Relaxed structures from a DFT study of these cases:
- the reaction N-H* + Ru(EtCp)2 → N-Ru(EtCp)* + EtCpH (Ru(EtCp)2 = bis(ethylcyclopentadienyl)ruthenium) at a full inhibitor layer of methanesulfonic acid (bound by MeSO3H + NH2* → CH3SO3* + NH3; 3.4 per nm²), less one molecule per cell, on amorphous Si3N4 with 4.3 NH2 and 4.3 NH per nm²
- bis(ethylcyclopentadienyl)ruthenium adsorbed on a full inhibitor layer of methanesulfonic acid (bound by MeSO3H + NH2* → CH3SO3* + NH3; 3.4 per nm²), less one molecule per cell, on amorphous Si3N4 with 4.3 NH2 and 4.3 NH per nm²
- the reaction [CH3O3S]* + Ru(EtCp)2 → EtCp* + [CH3O3S]Ru(EtCp) (Ru(EtCp)2 = bis(ethylcyclopentadienyl)ruthenium) at a full inhibitor layer of methanesulfonic acid (bound by MeSO3H + NH2* → CH3SO3* + NH3; 3.4 per nm²), less one molecule per cell, on amorphous Si3N4 with 4.3 NH2 and 4.3 NH per nm²
- the reaction N-H* + Ru(EtCp)2 → N-Ru(EtCp)* + EtCpH (Ru(EtCp)2 = bis(ethylcyclopentadienyl)ruthenium) at a full inhibitor layer of methanesulfonic acid (bound by MeSO3H + NH2* → CH3SO3* + NH3; 3.4 per nm²) on amorphous Si3N4 with 4.3 NH2 and 4.3 NH per nm²
- bis(ethylcyclopentadienyl)ruthenium adsorbed on a full inhibitor layer of methanesulfonic acid (bound by MeSO3H + NH2* → CH3SO3* + NH3; 3.4 per nm²) on amorphous Si3N4 with 4.3 NH2 and 4.3 NH per nm²
- the reaction [CH3O3S]* + Ru(EtCp)2 → EtCp* + [CH3O3S]Ru(EtCp) (Ru(EtCp)2 = bis(ethylcyclopentadienyl)ruthenium) at a full inhibitor layer of methanesulfonic acid (bound by MeSO3H + NH2* → CH3SO3* + NH3; 3.4 per nm²) on amorphous Si3N4 with 4.3 NH2 and 4.3 NH per nm²

They can include metastable forms and reference structures, such as a clean host or a free molecule. Learned potentials proposed many of the starting structures, and made any amorphous part.

A slab (C17H49N43O9RuS3Si31), relaxed in r2SCAN+rVV10 with the first 39 atoms held:
153
Lattice="10.7284 0 0 0.5929 10.8538 0 0 0 27.5" pbc="T T F"
H 2.188 4.547 6
H 5.754 2.33 6.18
H 10.494 4.261 6.169
H 3.997 7.335 6.398
H 6.981 8.052 6.417
H 3.483 2.948 6.589
H 6.258 10.457 6.727
H 5.228 4.859 6.786
Si 1.007 4.577 6.898
H 1.956 8.568 7.009
H 10.335 1.802 7.178
N 3.734 6.919 7.282
Si 5.192 1.868 7.478
N 3.711 2.662 7.536
N 8.811 6.255 7.483
H 2.967 10.382 7.474
N 5.474 0.144 7.553
H 8.732 0.884 7.605
H 11.187 8.916 7.608
N 0.959 6.191 7.706
Si 7.428 7.49 7.714
N 8.138 0.096 7.828
Si 4.791 5.75 7.882
Si 2.231 7.385 7.867
N 10.335 8.554 8.019
N 1.193 3.546 8.275
Si 10.277 6.88 8.401
N 3.258 10.443 8.433
Si 10.619 2.415 8.501
N 6.178 6.616 8.522
Si 6.697 0.455 8.707
N 6.376 2.136 8.839
Si 2.889 3.427 8.774
Si 9.291 9.658 8.783
Si 8.696 4.95 8.914
N 7.897 8.588 8.904
N 9.094 3.269 8.985
N 3.942 4.813 9.137
N 2.371 7.853 9.543
Si 2.268 0.798 9.618
N 0.546 1.143 9.556
Si 3.485 9.26 9.635
N 9.794 5.964 9.778
Si 7.497 3.029 9.853
N 7.269 4.74 9.88
N 3.075 2.272 10.014
N 4.98 8.634 10.027
Si 6.638 8.919 10.037
Si 6.424 6.195 10.213
N 7.089 10.531 10.349
N 9.628 10.539 10.304
Si 3.942 5.075 10.832
N 3.433 10.562 10.808
Si 10.511 0.273 10.873
Si 1.972 7.056 11.089
N 7.038 7.588 11.092
N 5.014 6.279 11.232
N 2.312 5.329 11.28
Si 10.036 5.754 11.432
N 7.788 2.498 11.482
Si 8.407 10.344 11.512
Si 3.668 2.437 11.641
Si 4.695 7.925 11.63
N 0.97 9.694 11.572
N 4.646 3.787 11.66
N 0.388 7.054 11.713
N 10.534 4.116 11.775
N 3.028 7.985 12.122
N 4.743 1.25 12.238
N 10.469 1.362 12.252
Si 9.42 2.8 12.276
Si 1.435 4.228 12.302
N 8.986 8.862 12.322
Si 4.388 10.693 12.261
Si 10.656 8.573 12.377
N 8.721 6.016 12.485
Si 7.963 7.512 12.487
Si 6.444 1.788 12.625
N 2.207 2.699 12.603
H 4.909 4.077 12.601
N 5.254 9.247 12.626
Si 2.136 9.35 12.805
N 7.302 0.327 12.899
Si 1.253 1.364 13.168
H 8.674 5.403 13.296
N 2.92 10.825 13.303
H 5.469 9.067 13.598
H 7.862 0.235 13.737
O 1.257 4.942 13.847
N 0.867 8.774 13.834
N 9.094 3.303 13.877
H 6.78 3.68 13.909
O 7.119 7.604 13.949
N 6.293 2.79 14.005
O 3.636 5.453 14.144
H 9.864 3.734 14.373
H 8.581 2.688 14.494
H 1.041 7.996 14.465
O 0.846 1.727 14.769
S 2.379 5.418 14.84
H 6.144 10.417 14.905
H 9.618 8.775 15.04
O 9.423 0.608 15.267
H 3.286 0.908 15.374
O 8.59 6.27 15.406
S 7.719 7.409 15.41
H 8.141 9.713 15.372
O 1.909 6.612 15.483
H 2.815 3.247 15.57
H 7.765 4.054 15.647
H 5.264 4.834 15.569
C 8.714 8.835 15.64
C 5.34 0.169 15.771
H 1.581 9.979 15.848
S 10.595 1.177 15.87
Ru 5.786 2.28 15.862
C 4.143 0.881 16.031
C 2.382 4.133 16.028
O 6.597 7.467 16.293
H 1.362 3.959 16.366
C 5.748 4.422 16.447
C 7.095 4.054 16.49
C 1.388 10.734 16.61
H 8.963 8.852 16.701
O 10.429 2.247 16.81
H 3.013 4.48 16.843
C 6.244 0.462 16.857
H 7.256 0.11 16.969
H 1.715 0.286 17.025
C 4.286 1.56 17.288
H 0.759 10.327 17.401
H 5.105 5.988 17.744
C 5.563 1.256 17.832
H 3.537 2.18 17.76
C 7.598 4.235 17.842
C 5.377 4.928 17.826
H 8.614 4.012 18.142
H 4.528 4.423 18.305
C 6.638 4.756 18.631
H 8.16 1.73 18.671
C 6.062 1.588 19.199
H 7.693 0.169 19.361
C 7.529 1.248 19.419
H 5.895 2.647 19.406
H 7.258 7.226 19.682
H 5.448 1.035 19.921
H 5.541 6.958 19.966
C 6.751 5.15 20.064
C 6.542 6.654 20.275
H 7.859 1.58 20.404
H 7.735 4.855 20.438
H 6.011 4.608 20.667
H 6.666 6.922 21.325

A slab (C10H39N43O9RuS3Si31), relaxed in r2SCAN+rVV10 with the first 39 atoms held:
136
Lattice="10.7284 0 0 0.5929 10.8538 0 0 0 27.5" pbc="T T F"
H 2.188 4.547 6
H 5.754 2.33 6.18
H 10.494 4.261 6.169
H 3.997 7.335 6.398
H 6.981 8.052 6.417
H 3.483 2.948 6.589
H 6.258 10.457 6.727
H 5.228 4.859 6.786
Si 1.007 4.577 6.898
H 1.956 8.568 7.009
H 10.335 1.802 7.178
N 3.734 6.919 7.282
Si 5.192 1.868 7.478
N 3.711 2.662 7.536
N 8.811 6.255 7.483
H 2.967 10.382 7.474
N 5.474 0.144 7.553
H 8.732 0.884 7.605
H 11.187 8.916 7.608
N 0.959 6.191 7.706
Si 7.428 7.49 7.714
N 8.138 0.096 7.828
Si 4.791 5.75 7.882
Si 2.231 7.385 7.867
N 10.335 8.554 8.019
N 1.193 3.546 8.275
Si 10.277 6.88 8.401
N 3.258 10.443 8.433
Si 10.619 2.415 8.501
N 6.178 6.616 8.522
Si 6.697 0.455 8.707
N 6.376 2.136 8.839
Si 2.889 3.427 8.774
Si 9.291 9.658 8.783
Si 8.696 4.95 8.914
N 7.897 8.588 8.904
N 9.094 3.269 8.985
N 3.942 4.813 9.137
N 2.371 7.853 9.543
Si 2.249 0.79 9.616
N 0.527 1.133 9.561
Si 3.486 9.261 9.637
Si 7.503 3.027 9.846
N 9.803 5.956 9.789
N 7.274 4.741 9.888
N 3.058 2.258 9.995
N 4.981 8.634 10.029
Si 6.64 8.919 10.037
Si 6.425 6.195 10.21
N 9.627 10.507 10.322
N 7.092 10.53 10.35
Si 3.943 5.085 10.829
N 3.411 10.558 10.814
Si 10.5 0.268 10.893
Si 1.968 7.068 11.095
N 7.057 7.581 11.077
N 5.021 6.283 11.244
N 2.317 5.341 11.296
N 7.819 2.485 11.457
Si 10.048 5.76 11.453
Si 8.397 10.341 11.531
Si 3.672 2.424 11.607
N 4.628 3.776 11.593
Si 4.696 7.933 11.636
N 0.952 9.701 11.63
N 0.386 7.066 11.731
N 10.552 4.129 11.832
N 3.031 7.988 12.124
N 4.746 1.247 12.214
N 10.468 1.367 12.264
Si 9.416 2.795 12.288
Si 1.468 4.212 12.306
Si 4.385 10.7 12.259
Si 10.646 8.571 12.432
N 8.967 8.86 12.385
H 5.078 3.94 12.5
Si 7.948 7.503 12.491
Si 6.453 1.822 12.598
N 2.209 2.671 12.572
N 8.766 6.041 12.555
N 5.257 9.26 12.618
Si 2.143 9.341 12.832
N 7.295 0.35 12.901
Si 1.262 1.356 13.173
H 8.55 5.285 13.208
N 2.926 10.818 13.322
H 5.541 9.127 13.579
H 7.83 0.229 13.752
N 6.175 2.963 13.785
H 6.741 3.801 13.828
N 9.029 3.333 13.867
O 1.448 4.89 13.902
O 6.975 7.556 13.87
N 0.893 8.733 13.877
H 8.346 2.858 14.442
H 9.797 3.667 14.433
H 1.111 7.928 14.453
O 3.766 4.408 14.607
O 0.814 1.726 14.769
S 2.575 5.178 14.938
O 2.746 6.591 15.072
O 9.398 0.521 15.165
H 9.498 7.179 15.184
H 6.009 0.035 15.31
S 7.153 7.055 15.35
Ru 4.959 2.667 15.427
O 7.216 5.621 15.355
H 8.774 8.767 15.596
H 3.374 0.34 15.709
S 10.517 1.141 15.815
C 8.745 7.693 15.781
H 1.579 9.991 15.864
C 5.556 0.747 15.985
O 6.149 7.724 16.116
C 4.141 0.909 16.215
H 1.631 3.49 16.269
C 1.841 4.547 16.402
H 0.921 5.102 16.576
C 1.316 10.737 16.613
O 10.268 2.21 16.74
C 6.234 1.727 16.771
H 7.3 1.905 16.796
H 8.886 7.478 16.839
H 1.598 0.326 17.083
C 3.95 1.928 17.203
H 2.555 4.713 17.205
H 0.655 10.308 17.364
C 5.235 2.488 17.496
H 3.011 2.252 17.628
H 6.326 4.233 17.987
C 5.536 3.616 18.424
H 4.655 4.259 18.517
H 6.865 2.505 19.732
C 5.965 3.119 19.807
H 5.183 2.51 20.264
H 6.18 3.956 20.472
